Relaxed structures: P-3m1 Hf2N2S(01-11) on P42/mnm TiO2(100)

2 cells of Hf2N2S(01-11) on 4 of TiO2(100), with [2-1-10] along [01-2]; the film is strained by +4.8% and +2.1% in the plane and −3.2% along its normal. The learned potential PET-MAD placed the film on the substrate, for up to three pairs of terminations. DFT then relaxed up to 6 Å on each side of the interface, with the rest of the substrate held and the rest of the film rigid, and the same atoms of each slab alone.

The interface (32 Hf, 32 N, 64 O, 16 S and 32 Ti atoms), relaxed in r2SCAN+rVV10:
176
Lattice="5.9148 4.5875 0 -5.9148 4.5875 0 0 0 53.76" pbc="T T F"
O -0.002 1.715 7.067
O -2.959 6.302 7.067
O -0.002 6.302 7.067
O 2.956 6.302 7.067
Ti -1.482 2.211 8.042
Ti 1.475 2.211 8.042
Ti -1.482 6.798 8.042
Ti 1.475 6.798 8.042
O -2.955 3.413 8.824
O 0.003 3.413 8.824
O 2.96 3.413 8.824
O 0.003 8 8.824
O -4.435 5.592 9.41
O -1.478 5.592 9.41
O 1.48 5.592 9.41
O 4.437 5.592 9.41
Ti -2.967 4.555 10.284
Ti -0.01 4.555 10.284
Ti 2.948 4.555 10.284
Ti -0.01 9.142 10.284
O -4.437 3.74 11.179
O -1.479 3.74 11.179
O 1.478 3.74 11.179
O 4.436 3.74 11.179
O 0.001 1.45 11.693
O -2.957 6.037 11.693
O 0 6.037 11.693
O 2.958 6.037 11.693
Ti -1.479 2.294 12.597
Ti 1.479 2.294 12.597
Ti -1.479 6.881 12.597
Ti 1.479 6.881 12.597
O -2.957 3.192 13.495
O 0 3.192 13.495
O 2.957 3.192 13.495
O 0 7.779 13.495
O -4.436 5.485 13.993
O -1.479 5.485 13.993
O 1.479 5.485 13.993
O 4.436 5.485 13.993
Ti 0 0 14.891
Ti -2.957 4.588 14.891
Ti 0 4.588 14.891
Ti 2.957 4.588 14.891
O -4.436 3.689 15.789
O -1.479 3.69 15.789
O 1.479 3.689 15.789
O 4.436 3.689 15.789
O 0 1.396 16.287
O -2.957 5.983 16.287
O 0 5.983 16.287
O 2.957 5.983 16.287
Ti -1.479 2.294 17.185
Ti 1.479 2.294 17.185
Ti -1.479 6.881 17.185
Ti 1.479 6.881 17.185
O -2.957 3.192 18.083
O 0 3.192 18.083
O 2.957 3.192 18.083
O 0 7.779 18.083
O -4.436 5.485 18.581
O -1.479 5.485 18.581
O 1.479 5.485 18.581
O 4.436 5.485 18.581
Ti 0 0 19.479
Ti -2.957 4.588 19.479
Ti 0 4.588 19.479
Ti 2.957 4.588 19.479
O -4.434 3.71 20.399
O -1.479 3.718 20.363
O 1.475 3.71 20.396
O 4.431 3.713 20.353
O 0.039 1.398 20.906
O -2.996 6 20.888
O 0.045 6.001 20.879
O 2.908 6.007 20.872
Ti -1.461 2.182 21.75
Ti 1.444 6.863 21.723
Ti 1.568 2.375 21.786
Ti -1.538 6.896 21.856
O -2.918 3.236 22.699
O -0.023 3.23 22.697
O 2.973 3.22 22.661
O -0.04 7.847 22.651
O -1.449 5.528 23.099
O 4.379 5.56 23.088
O 1.406 5.678 23.338
O -4.38 5.653 23.367
Ti -3 4.483 24.026
Ti 0.051 4.519 23.955
Ti -5.819 4.572 23.951
Ti 2.934 4.98 24.48
O -4.441 3.642 24.91
O 1.504 3.751 24.907
O -1.543 4.465 25.227
O 4.825 4.782 25.272
N 2.615 5.788 26.05
N -0.246 3.008 26.918
Hf -1.297 1.343 27.101
Hf 1.622 3.661 27.098
S -4.238 5.288 27.204
Hf 1.443 7.18 27.2
S -1.486 7.413 27.157
Hf -1.475 4.625 27.38
N 0.606 5.314 27.899
N -2.599 2.839 28.002
N -0.976 0.867 29.095
N 2.014 3.214 29.118
Hf 1.008 1.417 29.718
Hf 4.002 3.653 29.727
S 0.886 7.664 29.839
S -1.977 5.311 29.872
Hf -2.174 2.44 30.018
Hf 0.822 4.782 29.985
N -0.177 2.953 30.646
N 2.78 5.247 30.665
N -4.558 5.554 31.767
N -1.6 7.847 31.767
Hf -2.568 6.046 32.43
Hf 0.39 8.34 32.43
S -2.683 3.139 32.552
S 0.275 5.433 32.552
Hf 0.154 2.523 32.673
Hf 3.111 4.817 32.673
N -0.814 0.722 33.337
N 2.144 3.016 33.337
N -2.238 5.614 34.462
N 0.719 7.907 34.462
Hf -3.205 3.812 35.124
Hf -0.248 6.106 35.124
S -0.363 3.199 35.247
S 2.594 5.492 35.247
Hf 2.473 2.583 35.368
Hf 5.431 4.876 35.368
N -4.409 5.37 36.032
N -1.451 7.663 36.032
N -2.876 3.379 37.157
N 0.081 5.673 37.157
Hf -0.886 3.872 37.819
Hf 2.072 6.166 37.819
S -1.001 0.965 37.941
S 1.956 3.258 37.941
Hf -4.079 4.936 38.063
Hf -1.122 7.23 38.063
N -2.089 5.429 38.727
N 0.868 7.723 38.727
N -0.556 3.439 39.851
N 2.401 5.733 39.851
Hf -1.524 1.638 40.514
Hf 1.434 3.932 40.514
S 1.319 1.024 40.636
S 4.276 3.318 40.636
Hf -1.76 4.996 40.757
Hf 1.198 7.29 40.757
N -2.727 3.196 41.421
N 0.23 5.489 41.421
N -1.212 1.236 42.548
N 1.745 3.53 42.548
Hf 0.765 1.738 43.136
Hf 3.722 4.032 43.136
S -2.252 5.643 43.29
S 0.705 7.936 43.29
Hf -2.418 2.793 43.512
Hf 0.539 5.086 43.512
N -0.408 3.253 44.169
N 2.549 5.547 44.169
N 1.176 1.204 45.079
N 4.134 3.498 45.079
Hf -2.763 6.293 45.761
Hf 0.195 8.587 45.761
Hf 0.066 2.634 46.129
Hf 3.023 4.928 46.129
S -2.996 3.558 46.175
S -0.039 5.851 46.175
N -0.927 0.862 46.729
N 2.03 3.156 46.729

The strained slab of P-3m1 Hf2N2S(01-11) alone (32 Hf, 32 N and 16 S atoms), relaxed in r2SCAN+rVV10:
80
Lattice="5.9148 4.5875 0 -5.9148 4.5875 0 0 0 33.6" pbc="T T F"
N -0.454 3.342 6.666
N 2.503 5.638 6.667
S -4.287 5.232 7.193
S -1.331 7.529 7.195
Hf -1.455 1.58 7.26
Hf 1.502 3.875 7.26
Hf -1.582 4.796 7.625
Hf 1.376 7.091 7.625
N -2.557 3.002 8.303
N 0.399 5.296 8.302
N -0.976 0.954 9.221
N 1.981 3.248 9.22
Hf 1.025 1.427 9.886
Hf 3.982 3.72 9.885
S -2.084 5.448 10.104
S 0.874 7.741 10.104
Hf -2.155 2.476 10.25
Hf 0.802 4.771 10.249
N -0.176 2.979 10.848
N 2.781 5.272 10.848
N -4.577 5.606 11.973
N -1.62 7.9 11.973
Hf -2.587 6.099 12.635
Hf 0.37 8.392 12.635
S -2.703 3.191 12.758
S 0.255 5.485 12.758
Hf 0.134 2.575 12.879
Hf 3.092 4.869 12.879
N -0.833 0.775 13.543
N 2.124 3.068 13.543
N -2.258 5.666 14.667
N 0.7 7.96 14.667
Hf -3.225 3.865 15.33
Hf -0.268 6.159 15.33
S -0.383 3.251 15.452
S 2.575 5.545 15.452
Hf 2.454 2.635 15.573
Hf 5.411 4.929 15.573
N -4.428 5.422 16.237
N -1.471 7.716 16.237
N -2.895 3.432 17.362
N 0.062 5.726 17.362
Hf -0.905 3.924 18.024
Hf 2.052 6.218 18.024
S -1.02 1.017 18.147
S 1.937 3.311 18.147
Hf -4.099 4.989 18.268
Hf -1.141 7.282 18.268
N -2.109 5.482 18.932
N 0.849 7.776 18.932
N -0.576 3.492 20.057
N 2.382 5.785 20.057
Hf -1.543 1.69 20.719
Hf 1.414 3.984 20.719
S 1.299 1.077 20.841
S 4.257 3.371 20.841
Hf -1.779 5.048 20.963
Hf 1.178 7.342 20.963
N -2.746 3.248 21.627
N 0.211 5.542 21.627
N -1.232 1.289 22.753
N 1.726 3.583 22.753
Hf 0.745 1.791 23.342
Hf 3.703 4.085 23.342
S -2.272 5.695 23.496
S 0.686 7.989 23.496
Hf -2.438 2.845 23.718
Hf 0.52 5.139 23.718
N -0.428 3.306 24.375
N 2.53 5.599 24.375
N 1.157 1.257 25.284
N 4.114 3.55 25.284
Hf -2.782 6.346 25.966
Hf 0.175 8.64 25.966
Hf 0.046 2.687 26.335
Hf 3.004 4.98 26.335
S -3.016 3.61 26.381
S -0.058 5.904 26.381
N -0.947 0.915 26.934
N 2.011 3.208 26.934
